Relaxed structures: P-3m1 Sc2C(0001) on P-31c Ti3O(0001)

7 cells of Sc2C(0001) on 3 of Ti3O(0001), with [1-540] along [1-100]; the film is strained by +1.0% and +1.0% in the plane and +0.3% along its normal. The learned potential PET-MAD placed the film on the substrate, for up to three pairs of terminations. DFT then relaxed up to 6 Å on each side of the interface, with the rest of the substrate held and the rest of the film rigid, and the same atoms of each slab alone.

The interface (21 C, 18 O, 42 Sc and 54 Ti atoms), relaxed in r2SCAN+rVV10:
135
Lattice="0 8.8802 0 -7.6904 -4.4401 0 0 0 43.2" pbc="T T F"
O -5.133 -2.96 7.175
O -5.132 -0.001 7.176
O -0.005 -0.001 7.176
O -2.57 1.48 7.175
O -2.568 4.439 7.176
O -0.006 5.92 7.175
Ti -6.802 -3.024 8.123
Ti -4.348 -1.478 8.121
Ti -6.805 0.066 8.123
Ti -1.678 0.066 8.123
Ti -4.239 1.416 8.123
Ti -6.912 2.962 8.121
Ti -1.785 2.962 8.121
Ti -4.242 4.506 8.123
Ti -1.675 5.856 8.123
Ti -5.994 -1.464 10.384
Ti -3.429 -0.024 10.384
Ti -5.958 1.481 10.387
Ti -0.831 1.481 10.387
Ti -3.43 2.976 10.384
Ti -5.992 4.416 10.384
Ti -0.865 4.416 10.384
Ti -3.394 5.921 10.387
Ti -0.867 7.416 10.384
O -5.128 -0.001 11.616
O -0.002 -0.001 11.616
O -5.127 2.959 11.623
O 0 2.959 11.623
O -2.565 4.439 11.616
O -2.563 7.399 11.623
Ti -6.864 -2.958 12.876
Ti -4.257 -1.457 12.876
Ti -6.824 -0.025 12.876
Ti -1.697 -0.025 12.876
Ti -4.3 1.482 12.876
Ti -6.82 2.983 12.876
Ti -1.693 2.983 12.876
Ti -4.261 4.415 12.876
Ti -1.737 5.923 12.876
Ti -5.961 -1.482 15.093
Ti -3.439 0.022 15.093
Ti -0.879 1.445 15.087
Ti -6 1.452 15.094
Ti -3.395 2.952 15.093
Ti -5.998 4.465 15.088
Ti -0.869 4.463 15.09
Ti -3.438 5.892 15.09
Ti -0.828 7.395 15.088
O -5.131 0.003 16.349
O -0.007 -0.003 16.34
O -2.568 1.472 16.346
O -2.56 4.434 16.339
O -5.13 5.917 16.338
O 0 5.928 16.341
Ti -6.825 -2.981 17.589
Ti -4.318 -1.481 17.603
Ti -1.71 0.004 17.605
Ti -6.824 0.056 17.614
Ti -4.257 1.456 17.622
Ti -1.724 2.948 17.592
Ti -6.855 2.976 17.603
Ti -4.24 4.464 17.605
Ti -1.698 5.897 17.589
Ti -6.056 -1.452 19.774
Ti -3.44 -0.038 19.834
Ti -0.851 1.412 19.771
Ti -5.988 1.531 19.839
Ti -3.388 2.945 19.826
Ti -0.91 4.41 19.794
Ti -5.923 4.487 19.775
Ti -3.406 5.972 19.794
Ti -0.822 7.357 19.797
Sc -5.365 -1.701 22.62
Sc -2.049 -1.061 22.602
Sc -7.565 0.824 22.606
Sc -4.263 1.476 22.603
Sc -0.962 2.107 22.617
Sc -6.459 4.014 22.62
Sc -3.175 4.657 22.605
C -3.888 -0.425 23.839
C -6.095 2.095 23.84
C -2.809 2.748 23.84
C -7.203 -1.069 23.871
C -0.592 0.2 23.868
C -4.994 5.291 23.869
C -1.696 5.912 23.86
Sc -2.436 0.837 25.05
Sc -6.83 -2.967 25.069
Sc -5.731 0.203 25.053
Sc -4.632 3.375 25.053
Sc -1.345 4.008 25.053
Sc -3.528 6.553 25.053
Sc -0.233 7.176 25.052
Sc -5.362 -1.702 28.257
Sc -2.066 -1.068 28.257
Sc -7.56 0.835 28.257
Sc -4.264 1.469 28.257
Sc -0.968 2.103 28.257
Sc -6.461 4.006 28.257
Sc -3.165 4.641 28.257
C -7.194 -1.069 29.486
C -3.898 -0.435 29.486
C -0.602 0.199 29.486
C -6.095 2.102 29.486
C -2.799 2.736 29.486
C -4.997 5.274 29.486
C -1.701 5.908 29.486
Sc -6.827 -2.973 30.711
Sc -5.729 0.199 30.711
Sc -2.433 0.833 30.711
Sc -4.63 3.37 30.711
Sc -1.334 4.004 30.711
Sc -3.531 6.542 30.711
Sc -0.235 7.176 30.711
Sc -5.37 -1.71 33.718
Sc -2.074 -1.075 33.718
Sc -7.567 0.827 33.718
Sc -4.271 1.462 33.718
Sc -0.975 2.096 33.718
Sc -6.468 3.999 33.718
Sc -3.172 4.633 33.718
C -7.199 -1.076 34.984
C -3.903 -0.442 34.984
C -0.607 0.193 34.984
C -6.1 2.096 34.984
C -2.804 2.73 34.984
C -5.002 5.267 34.984
C -1.706 5.901 34.984
Sc -6.833 -2.981 36.129
Sc -5.735 0.191 36.129
Sc -2.439 0.825 36.129
Sc -4.636 3.362 36.129
Sc -1.34 3.996 36.129
Sc -3.538 6.534 36.129
Sc -0.242 7.168 36.129

The strained slab of P-3m1 Sc2C(0001) alone (21 C and 42 Sc atoms), relaxed in r2SCAN+rVV10:
63
Lattice="0 8.8802 0 -7.6904 -4.4401 0 0 0 26.88" pbc="T T F"
Sc -5.351 -1.684 6.725
Sc -2.055 -1.05 6.725
Sc -7.548 0.853 6.725
Sc -4.252 1.488 6.725
Sc -0.956 2.122 6.725
Sc -6.45 4.025 6.725
Sc -3.154 4.659 6.725
C -7.185 -1.053 7.793
C -3.889 -0.418 7.793
C -0.593 0.216 7.793
C -6.086 2.119 7.793
C -2.79 2.753 7.793
C -4.988 5.29 7.793
C -1.692 5.924 7.793
Sc -6.814 -2.957 9.12
Sc -5.716 0.215 9.12
Sc -2.42 0.849 9.12
Sc -4.617 3.386 9.12
Sc -1.321 4.021 9.12
Sc -3.518 6.558 9.12
Sc -0.223 7.192 9.12
Sc -5.39 -1.673 12.222
Sc -2.094 -1.038 12.222
Sc -7.587 0.865 12.222
Sc -4.292 1.499 12.222
Sc -0.996 2.133 12.222
Sc -6.489 4.036 12.222
Sc -3.193 4.67 12.222
C -7.222 -1.04 13.451
C -3.926 -0.405 13.451
C -0.63 0.229 13.451
C -6.123 2.132 13.451
C -2.827 2.766 13.451
C -5.025 5.303 13.451
C -1.729 5.938 13.451
Sc -6.855 -2.943 14.677
Sc -5.756 0.229 14.677
Sc -2.461 0.863 14.677
Sc -4.658 3.4 14.677
Sc -1.362 4.034 14.677
Sc -3.559 6.571 14.677
Sc -0.263 7.206 14.677
Sc -5.398 -1.68 17.684
Sc -2.102 -1.046 17.684
Sc -7.595 0.857 17.684
Sc -4.299 1.491 17.684
Sc -1.003 2.126 17.684
Sc -6.496 4.029 17.684
Sc -3.2 4.663 17.684
C -7.227 -1.046 18.95
C -3.931 -0.412 18.95
C -0.635 0.222 18.95
C -6.128 2.125 18.95
C -2.832 2.76 18.95
C -5.029 5.297 18.95
C -1.734 5.931 18.95
Sc -6.861 -2.951 20.095
Sc -5.763 0.22 20.095
Sc -2.467 0.855 20.095
Sc -4.664 3.392 20.095
Sc -1.368 4.026 20.095
Sc -3.565 6.563 20.095
Sc -0.27 7.198 20.095

The interface (21 C, 18 O, 42 Sc and 54 Ti atoms), relaxed in r2SCAN+rVV10:
135
Lattice="0 8.8802 0 -7.6904 -4.4401 0 0 0 43.2" pbc="T T F"
O -5.131 0.002 7.178
O -0.004 0.002 7.178
O -2.568 4.442 7.178
Ti -6.867 -3.014 8.186
Ti -4.31 -1.425 8.183
Ti -6.778 0 8.181
Ti -1.651 0 8.181
Ti -4.304 1.426 8.186
Ti -6.874 3.015 8.183
Ti -1.747 3.015 8.183
Ti -4.214 4.44 8.181
Ti -1.74 5.866 8.186
Ti -5.993 -1.463 10.39
Ti -3.432 -0.026 10.392
Ti -5.959 1.477 10.391
Ti -0.832 1.477 10.391
Ti -3.429 2.977 10.39
Ti -5.996 4.414 10.392
Ti -0.869 4.414 10.392
Ti -3.395 5.917 10.391
Ti -0.866 7.417 10.39
O -5.13 -0.001 11.622
O -0.003 -0.001 11.622
O -5.127 2.958 11.631
O 0.001 2.958 11.631
O -2.566 4.439 11.622
O -2.563 7.399 11.631
Ti -6.864 -2.958 12.883
Ti -4.257 -1.457 12.883
Ti -6.824 -0.025 12.883
Ti -1.697 -0.025 12.883
Ti -4.3 1.482 12.883
Ti -6.82 2.983 12.883
Ti -1.693 2.983 12.883
Ti -4.261 4.415 12.883
Ti -1.737 5.923 12.883
Ti -5.954 -1.482 15.101
Ti -3.43 0.025 15.101
Ti -5.998 1.457 15.101
Ti -0.871 1.457 15.101
Ti -3.39 2.958 15.101
Ti -5.993 4.465 15.101
Ti -0.866 4.465 15.101
Ti -3.434 5.897 15.101
Ti -0.827 7.398 15.101
O -5.137 -2.957 16.349
O -5.122 -0.006 16.349
O -0.007 0.002 16.349
O -7.687 1.472 16.349
O -2.556 1.491 16.349
O -2.558 4.447 16.349
Ti -6.849 -2.981 17.615
Ti -4.311 -1.496 17.623
Ti -6.806 0.007 17.616
Ti -1.701 0.052 17.627
Ti -4.256 1.458 17.591
Ti -6.865 2.96 17.592
Ti -1.72 2.984 17.616
Ti -4.257 4.472 17.593
Ti -1.674 5.896 17.624
Ti -3.467 -0.077 19.79
Ti -5.977 1.487 19.768
Ti -3.429 2.961 19.767
Ti -5.979 4.429 19.767
Ti -3.33 5.919 19.792
Ti -0.903 7.478 19.793
Ti -6.02 -1.576 19.863
Ti -0.918 1.559 19.867
Ti -0.756 4.455 19.863
O -5.129 2.958 20.732
O -2.57 -1.479 21.087
O -7.687 -1.479 21.215
Sc -7.287 -3.294 22.598
Sc -6.315 -0.224 22.599
Sc -2.885 0.343 22.64
Sc -1.768 3.525 22.6
Sc -3.977 6.208 22.643
Sc -0.819 6.771 22.645
Sc -5.121 2.962 22.714
C -5.849 -2.096 23.876
C -4.758 1.039 23.86
C -1.451 1.675 23.873
C -6.967 3.603 23.86
C -3.644 4.238 23.86
C -0.384 4.863 23.872
C -2.56 7.401 23.992
Sc -4.421 -0.823 25.094
Sc -1.068 -0.202 25.092
Sc -6.608 1.688 25.059
Sc -3.284 2.312 25.058
Sc -0.003 2.959 25.095
Sc -5.488 4.88 25.058
Sc -2.206 5.466 25.093
Sc -7.361 -3.366 28.28
Sc -6.263 -0.194 28.28
Sc -2.967 0.44 28.28
Sc -5.164 2.977 28.28
Sc -1.868 3.611 28.28
Sc -4.066 6.149 28.28
Sc -0.77 6.783 28.28
C -5.897 -2.098 29.51
C -2.601 -1.464 29.51
C -4.799 1.073 29.51
C -1.503 1.707 29.51
C -6.996 3.61 29.51
C -3.7 4.244 29.51
C -0.404 4.879 29.51
Sc -4.432 -0.831 30.735
Sc -1.136 -0.196 30.735
Sc -6.629 1.707 30.735
Sc -3.333 2.341 30.735
Sc -0.037 2.975 30.735
Sc -5.53 4.878 30.735
Sc -2.235 5.513 30.735
Sc -7.369 -3.373 33.742
Sc -6.27 -0.202 33.742
Sc -2.974 0.433 33.742
Sc -5.172 2.97 33.742
Sc -1.876 3.604 33.742
Sc -4.073 6.141 33.742
Sc -0.777 6.775 33.742
C -5.902 -2.105 35.008
C -2.606 -1.471 35.008
C -4.804 1.066 35.008
C -1.508 1.701 35.008
C -7.001 3.603 35.008
C -3.705 4.238 35.008
C -0.409 4.872 35.008
Sc -4.438 -0.839 36.153
Sc -1.142 -0.204 36.153
Sc -6.635 1.699 36.153
Sc -3.339 2.333 36.153
Sc -0.044 2.967 36.153
Sc -5.537 4.87 36.153
Sc -2.241 5.505 36.153

The interface (21 C, 18 O, 42 Sc and 54 Ti atoms), relaxed in r2SCAN+rVV10:
135
Lattice="0 8.8802 0 -7.6904 -4.4401 0 0 0 40.96" pbc="T T F"
Ti -4.27 -1.485 6.547
Ti -6.833 2.955 6.547
Ti -1.706 2.955 6.547
Ti -6.846 -2.961 6.553
Ti -6.846 -0.01 6.55
Ti -1.719 -0.009 6.55
Ti -4.283 1.479 6.553
Ti -4.282 4.43 6.55
Ti -1.719 5.919 6.553
Ti -5.95 -1.483 8.736
Ti -3.435 0.023 8.737
Ti -6.001 1.448 8.739
Ti -0.874 1.448 8.739
Ti -3.387 2.958 8.736
Ti -5.999 4.463 8.737
Ti -0.872 4.463 8.737
Ti -3.437 5.888 8.739
Ti -0.823 7.397 8.736
O -5.13 -2.962 9.97
O -5.129 -0.002 9.97
O -0.002 -0.002 9.97
O -2.566 1.478 9.97
O -2.565 4.438 9.97
O -0.003 5.918 9.97
Ti -6.821 -2.988 11.23
Ti -4.304 -1.481 11.23
Ti -6.823 0.025 11.23
Ti -1.696 0.025 11.23
Ti -4.257 1.452 11.23
Ti -6.868 2.959 11.23
Ti -1.741 2.959 11.23
Ti -4.259 4.465 11.23
Ti -1.694 5.892 11.23
Ti -5.998 -1.457 13.437
Ti -3.43 -0.025 13.437
Ti -5.954 1.482 13.437
Ti -0.827 1.482 13.437
Ti -3.434 2.983 13.437
Ti -5.993 4.415 13.437
Ti -0.866 4.415 13.437
Ti -3.39 5.923 13.437
Ti -0.871 7.423 13.437
O -7.687 -1.487 14.691
O -2.557 -1.473 14.692
O -5.127 0.002 14.682
O 0 0.002 14.693
O -5.134 2.962 14.691
O -2.564 4.442 14.683
Ti -4.252 -1.443 15.941
Ti -6.819 -0.029 15.939
Ti -4.309 1.483 15.939
Ti -1.69 2.978 15.942
Ti -4.272 4.422 15.94
Ti -1.726 5.931 15.941
Ti -6.853 -2.967 15.964
Ti -1.691 -0.009 15.965
Ti -6.832 2.989 15.967
Ti -3.37 2.967 18.094
Ti -0.886 4.482 18.096
Ti -3.438 5.874 18.093
Ti -5.944 -1.501 18.154
Ti -3.417 0.049 18.156
Ti -6.02 1.462 18.155
Ti -0.838 1.482 18.198
Ti -5.992 4.432 18.201
Ti -0.863 7.417 18.199
O -5.13 0.001 19.16
O -2.585 1.604 19.338
O -0.095 5.843 19.342
O -5.011 5.887 19.336
O -2.567 4.441 19.415
O -7.686 -4.437 19.56
Sc -6.297 -3.193 20.974
Sc -1.767 0.587 20.974
Sc -7.304 2.62 20.972
Sc -3.929 3.155 21.014
Sc -0.755 3.902 21.019
Sc -2.987 6.276 21.015
Sc -5.12 0.005 21.152
C -0.407 1.925 22.231
C -5.817 3.842 22.235
C -1.451 7.567 22.233
C -4.75 -1.905 22.275
C -6.958 0.637 22.278
C -3.654 1.281 22.273
C -2.558 4.447 22.318
Sc -6.617 -1.282 23.456
Sc -3.267 -0.647 23.456
Sc 0 0.003 23.454
Sc -5.493 1.939 23.454
Sc -2.188 2.531 23.468
Sc -4.409 5.077 23.47
Sc -1.092 5.726 23.471
Sc -6.236 -3.151 26.66
Sc -5.137 0.021 26.66
Sc -1.841 0.655 26.66
Sc -7.335 2.558 26.66
Sc -4.039 3.192 26.66
Sc -0.743 3.827 26.66
Sc -2.94 6.364 26.66
C -4.772 -1.883 27.889
C -6.969 0.654 27.889
C -3.673 1.288 27.889
C -0.377 1.923 27.889
C -5.87 3.825 27.889
C -2.575 4.46 27.889
C -1.476 7.631 27.889
Sc -6.602 -1.25 29.114
Sc -3.306 -0.615 29.114
Sc -0.01 0.019 29.114
Sc -5.504 1.922 29.114
Sc -2.208 2.556 29.114
Sc -4.405 5.093 29.114
Sc -1.109 5.728 29.114
Sc -6.243 -3.158 32.121
Sc -5.145 0.013 32.121
Sc -1.849 0.648 32.121
Sc -7.342 2.551 32.121
Sc -4.046 3.185 32.121
Sc -0.75 3.819 32.121
Sc -2.947 6.356 32.121
C -4.777 -1.89 33.387
C -6.974 0.647 33.387
C -3.678 1.282 33.387
C -0.382 1.916 33.387
C -5.875 3.819 33.387
C -2.579 4.453 33.387
C -1.481 7.625 33.387
Sc -6.608 -1.258 34.532
Sc -3.313 -0.623 34.532
Sc -0.017 0.011 34.532
Sc -5.51 1.914 34.532
Sc -2.214 2.548 34.532
Sc -4.411 5.085 34.532
Sc -1.115 5.72 34.532
